Relaxed structures from a DFT study of SiC adsorbed on Si-terminated Mo3Si(110)

They can include metastable forms and reference structures, such as a clean host or a free molecule. Learned potentials proposed many of the starting structures, and made any amorphous part.

A slab (CMo48Si25), relaxed in rev-vdW-DF2 with the first 32 atoms held:
74
Lattice="11.9807 0 0 -3.9936 11.2955 0 0 0 22.5" pbc="T T F"
Si 5.99 0 6
Si 9.984 1.412 6
Si 1.997 2.824 6
Si 5.99 4.236 6
Si -1.997 5.648 6
Si 1.997 7.06 6
Si 5.99 8.472 6
Si -1.997 9.884 6
Mo 0.499 0.706 6.865
Mo 3.494 0.706 6.865
Mo -0.499 3.53 6.865
Mo 8.486 3.53 6.865
Mo 4.493 6.354 6.865
Mo 7.488 6.354 6.865
Mo 0.499 9.178 6.865
Mo 3.494 9.178 6.865
Mo 7.987 0.706 7.729
Mo 5.99 2.118 7.729
Mo 3.994 3.53 7.729
Mo 1.997 4.942 7.729
Mo 0 6.354 7.729
Mo -1.997 7.766 7.729
Mo 7.987 9.178 7.729
Mo 5.99 10.589 7.729
Mo 1.498 2.118 8.594
Mo 10.483 2.118 8.594
Mo 6.489 4.942 8.594
Mo 9.485 4.942 8.594
Mo 2.496 7.766 8.594
Mo 5.491 7.766 8.594
Mo -1.498 10.589 8.594
Mo 1.498 10.589 8.594
Si 0.007 0.013 9.43
Si 3.986 1.407 9.439
Si 7.986 2.834 9.428
Si -0.01 4.228 9.432
Si 0.008 8.479 9.435
Si 3.993 9.872 9.435
Si 4.013 5.66 9.453
Si 7.972 7.052 9.459
Mo 9.426 0.634 10.303
Mo 6.551 0.777 10.304
Mo 5.423 3.469 10.344
Mo 2.549 3.614 10.31
Mo 1.444 6.258 10.317
Mo -1.458 6.451 10.321
Mo -2.555 9.104 10.302
Mo 6.556 9.25 10.341
Mo 8.01 4.922 11.123
Mo 3.973 7.768 11.126
Mo 1.998 0.707 11.156
Mo 0.017 2.132 11.158
Mo 9.995 3.517 11.151
Mo 6.004 6.36 11.211
Mo 1.989 9.182 11.155
Mo -0.018 10.579 11.163
Mo 4.42 2.013 12.065
Mo 7.55 2.144 12.086
Mo 0.451 4.88 12.1
Mo -0.485 7.829 12.112
Mo 4.422 10.563 12.107
Mo 7.558 10.707 12.066
Mo 3.563 5.042 12.163
Mo 8.393 7.615 12.172
Si 6.015 0.058 12.687
Si 9.948 1.358 12.68
Si 2.056 2.906 12.692
Si -1.96 5.687 12.694
Si 1.929 7.012 12.678
Si -2.074 9.796 12.694
Si 5.992 4.014 12.759
Si 5.987 8.753 12.797
C 6.677 7.1 13.261
Si 5.277 6.051 13.795

A slab (CMo48Si25), relaxed in rev-vdW-DF2 with the first 32 atoms held:
74
Lattice="11.9807 0 0 -3.9936 11.2955 0 0 0 22.5" pbc="T T F"
Si 5.99 0 6
Si 9.984 1.412 6
Si 1.997 2.824 6
Si 5.99 4.236 6
Si -1.997 5.648 6
Si 1.997 7.06 6
Si 5.99 8.472 6
Si -1.997 9.884 6
Mo 0.499 0.706 6.865
Mo 3.494 0.706 6.865
Mo -0.499 3.53 6.865
Mo 8.486 3.53 6.865
Mo 4.493 6.354 6.865
Mo 7.488 6.354 6.865
Mo 0.499 9.178 6.865
Mo 3.494 9.178 6.865
Mo 7.987 0.706 7.729
Mo 5.99 2.118 7.729
Mo 3.994 3.53 7.729
Mo 1.997 4.942 7.729
Mo 0 6.354 7.729
Mo -1.997 7.766 7.729
Mo 7.987 9.178 7.729
Mo 5.99 10.589 7.729
Mo 1.498 2.118 8.594
Mo 10.483 2.118 8.594
Mo 6.489 4.942 8.594
Mo 9.485 4.942 8.594
Mo 2.496 7.766 8.594
Mo 5.491 7.766 8.594
Mo -1.498 10.589 8.594
Mo 1.498 10.589 8.594
Si 3.987 1.397 9.44
Si 7.982 2.84 9.433
Si -0.004 4.234 9.44
Si 3.994 5.639 9.416
Si 7.972 7.048 9.434
Si -3.988 11.288 9.446
Si 0.029 8.48 9.454
Si 3.96 9.873 9.463
Mo 9.437 0.665 10.265
Mo 5.427 3.45 10.307
Mo 2.55 3.598 10.314
Mo 1.442 6.28 10.343
Mo -1.448 6.445 10.32
Mo -2.559 9.083 10.316
Mo 6.537 0.78 10.359
Mo 6.515 9.251 10.361
Mo 9.987 3.539 11.15
Mo 5.977 6.334 11.144
Mo 3.989 7.709 11.08
Mo -0.016 10.573 11.138
Mo 1.989 0.7 11.154
Mo -0.005 2.118 11.162
Mo 7.991 4.954 11.154
Mo 1.992 9.193 11.285
Mo 4.43 2.066 12.122
Mo 7.554 2.238 12.069
Mo 0.437 4.852 12.097
Mo 3.529 4.969 12.079
Mo 8.417 7.709 12.109
Mo -0.474 7.816 12.122
Mo 4.474 10.529 12.055
Mo 7.515 10.653 12.092
Si 9.92 1.351 12.68
Si 2.03 2.871 12.697
Si 5.936 4.178 12.678
Si -1.961 5.72 12.689
Si -2.043 9.82 12.687
Si 5.974 0.214 12.84
Si 1.933 6.929 12.782
Si 5.966 8.471 12.782
C 2.819 9.978 13.24
Si 3.607 8.416 13.778

A slab (CMo48Si25), relaxed in rev-vdW-DF2 with the first 32 atoms held:
74
Lattice="11.9807 0 0 -3.9936 11.2955 0 0 0 22.5" pbc="T T F"
Si 5.99 0 6
Si 9.984 1.412 6
Si 1.997 2.824 6
Si 5.99 4.236 6
Si -1.997 5.648 6
Si 1.997 7.06 6
Si 5.99 8.472 6
Si -1.997 9.884 6
Mo 0.499 0.706 6.865
Mo 3.494 0.706 6.865
Mo -0.499 3.53 6.865
Mo 8.486 3.53 6.865
Mo 4.493 6.354 6.865
Mo 7.488 6.354 6.865
Mo 0.499 9.178 6.865
Mo 3.494 9.178 6.865
Mo 7.987 0.706 7.729
Mo 5.99 2.118 7.729
Mo 3.994 3.53 7.729
Mo 1.997 4.942 7.729
Mo 0 6.354 7.729
Mo -1.997 7.766 7.729
Mo 7.987 9.178 7.729
Mo 5.99 10.589 7.729
Mo 1.498 2.118 8.594
Mo 10.483 2.118 8.594
Mo 6.489 4.942 8.594
Mo 9.485 4.942 8.594
Mo 2.496 7.766 8.594
Mo 5.491 7.766 8.594
Mo -1.498 10.589 8.594
Mo 1.498 10.589 8.594
Si 3.985 1.402 9.439
Si 8.005 2.839 9.441
Si -0.008 4.238 9.44
Si 3.996 5.654 9.444
Si 7.98 7.046 9.446
Si 0.01 8.482 9.445
Si 3.986 9.875 9.443
Si -3.984 11.281 9.423
Mo 6.549 0.789 10.31
Mo 5.44 3.447 10.308
Mo 1.442 6.272 10.312
Mo -1.425 6.425 10.329
Mo -2.564 9.105 10.325
Mo 6.538 9.257 10.315
Mo 9.44 0.624 10.363
Mo 2.532 3.611 10.36
Mo 0.029 2.083 11.02
Mo 2.012 0.689 11.149
Mo 9.977 3.554 11.147
Mo 7.973 4.934 11.171
Mo 5.981 6.359 11.165
Mo 3.989 7.764 11.166
Mo 2.002 9.175 11.168
Mo 0.01 10.588 11.165
Mo 4.484 2.065 12.101
Mo 7.517 2.166 12.104
Mo 3.55 5.027 12.1
Mo 8.421 7.716 12.101
Mo -0.442 7.829 12.115
Mo 4.427 10.508 12.1
Mo 0.338 4.761 12.177
Mo 7.565 10.689 12.153
Si 6.04 0.063 12.694
Si 5.946 4.171 12.693
Si -2.003 5.778 12.704
Si 1.923 6.957 12.699
Si 6.04 8.56 12.698
Si -2.032 9.806 12.699
Si 9.924 1.446 12.751
C -0.694 2.95 12.838
Si 2.178 2.875 12.811
Si 0.357 1.478 13.569

A slab (CMo48Si25), relaxed in rev-vdW-DF2 with the first 32 atoms held:
74
Lattice="11.9807 0 0 -3.9936 11.2955 0 0 0 22.5" pbc="T T F"
Si 5.99 0 6
Si 9.984 1.412 6
Si 1.997 2.824 6
Si 5.99 4.236 6
Si -1.997 5.648 6
Si 1.997 7.06 6
Si 5.99 8.472 6
Si -1.997 9.884 6
Mo 0.499 0.706 6.865
Mo 3.494 0.706 6.865
Mo -0.499 3.53 6.865
Mo 8.486 3.53 6.865
Mo 4.493 6.354 6.865
Mo 7.488 6.354 6.865
Mo 0.499 9.178 6.865
Mo 3.494 9.178 6.865
Mo 7.987 0.706 7.729
Mo 5.99 2.118 7.729
Mo 3.994 3.53 7.729
Mo 1.997 4.942 7.729
Mo 0 6.354 7.729
Mo -1.997 7.766 7.729
Mo 7.987 9.178 7.729
Mo 5.99 10.589 7.729
Mo 1.498 2.118 8.594
Mo 10.483 2.118 8.594
Mo 6.489 4.942 8.594
Mo 9.485 4.942 8.594
Mo 2.496 7.766 8.594
Mo 5.491 7.766 8.594
Mo -1.498 10.589 8.594
Mo 1.498 10.589 8.594
Si 0.009 0.006 9.437
Si 3.985 1.407 9.425
Si 8.005 2.839 9.446
Si -0.014 4.228 9.434
Si 3.997 5.646 9.421
Si 0.006 8.489 9.439
Si 7.987 7.056 9.45
Si 3.993 9.88 9.454
Mo 9.446 0.619 10.326
Mo 6.568 0.794 10.316
Mo 5.436 3.442 10.317
Mo 2.554 3.616 10.323
Mo 1.431 6.269 10.317
Mo -1.458 6.455 10.313
Mo -2.562 9.102 10.33
Mo 6.55 9.244 10.321
Mo 5.982 6.328 11.14
Mo 3.948 7.728 11.131
Mo 0.027 10.621 11.137
Mo 2.003 0.72 11.157
Mo 0.005 2.14 11.161
Mo 9.995 3.549 11.171
Mo 7.993 4.954 11.181
Mo 1.999 9.181 11.164
Mo 4.454 2.053 12.105
Mo 7.55 2.176 12.119
Mo 0.434 4.882 12.11
Mo 3.532 5.004 12.108
Mo -0.464 7.85 12.101
Mo 4.445 10.49 12.144
Mo 7.581 10.678 12.109
Mo 8.343 7.789 12.276
Si 6.053 0.068 12.698
Si 9.952 1.351 12.697
Si 2.042 2.894 12.694
Si 5.947 4.164 12.688
Si -1.972 5.764 12.706
Si 1.928 6.991 12.692
Si 5.858 8.421 12.659
Si -1.947 9.864 12.673
C 7.427 8.96 13.647
Si 6.191 10.173 14.373

A slab (CMo48Si25), relaxed in rev-vdW-DF2 with the first 32 atoms held:
74
Lattice="11.9807 0 0 -3.9936 11.2955 0 0 0 22.5" pbc="T T F"
Si 5.99 0 6
Si 9.984 1.412 6
Si 1.997 2.824 6
Si 5.99 4.236 6
Si -1.997 5.648 6
Si 1.997 7.06 6
Si 5.99 8.472 6
Si -1.997 9.884 6
Mo 0.499 0.706 6.865
Mo 3.494 0.706 6.865
Mo -0.499 3.53 6.865
Mo 8.486 3.53 6.865
Mo 4.493 6.354 6.865
Mo 7.488 6.354 6.865
Mo 0.499 9.178 6.865
Mo 3.494 9.178 6.865
Mo 7.987 0.706 7.729
Mo 5.99 2.118 7.729
Mo 3.994 3.53 7.729
Mo 1.997 4.942 7.729
Mo 0 6.354 7.729
Mo -1.997 7.766 7.729
Mo 7.987 9.178 7.729
Mo 5.99 10.589 7.729
Mo 1.498 2.118 8.594
Mo 10.483 2.118 8.594
Mo 6.489 4.942 8.594
Mo 9.485 4.942 8.594
Mo 2.496 7.766 8.594
Mo 5.491 7.766 8.594
Mo -1.498 10.589 8.594
Mo 1.498 10.589 8.594
Si 0.006 0.017 9.442
Si 3.993 1.409 9.437
Si -0.011 4.217 9.442
Si 4.007 5.655 9.437
Si 7.981 7.055 9.418
Si 0.006 8.477 9.427
Si 3.983 9.869 9.44
Si 7.982 2.825 9.452
Mo 9.415 0.643 10.315
Mo 6.538 0.776 10.337
Mo 5.443 3.452 10.344
Mo 2.559 3.607 10.319
Mo 1.442 6.263 10.32
Mo -1.434 6.439 10.321
Mo -2.558 9.091 10.315
Mo 6.551 9.265 10.319
Mo 8.015 4.955 11.13
Mo 6.007 6.383 11.141
Mo -0.009 10.57 11.139
Mo 1.995 0.703 11.162
Mo -0.006 2.113 11.172
Mo 9.986 3.529 11.179
Mo 3.994 7.756 11.158
Mo 1.981 9.138 11.159
Mo 4.447 1.988 12.127
Mo 0.457 4.87 12.115
Mo 3.541 5.006 12.096
Mo 8.448 7.705 12.11
Mo -0.455 7.825 12.107
Mo 4.463 10.489 12.066
Mo 7.526 10.661 12.108
Mo 7.446 2.184 12.197
Si 9.896 1.346 12.703
Si 2.052 2.88 12.693
Si 6.005 4.342 12.686
Si -1.951 5.708 12.693
Si 1.949 6.969 12.695
Si 6.047 8.532 12.693
Si -2.046 9.819 12.685
Si 2.027 11.178 12.743
C 6.043 1.441 13.651
Si 5.474 2.894 14.569
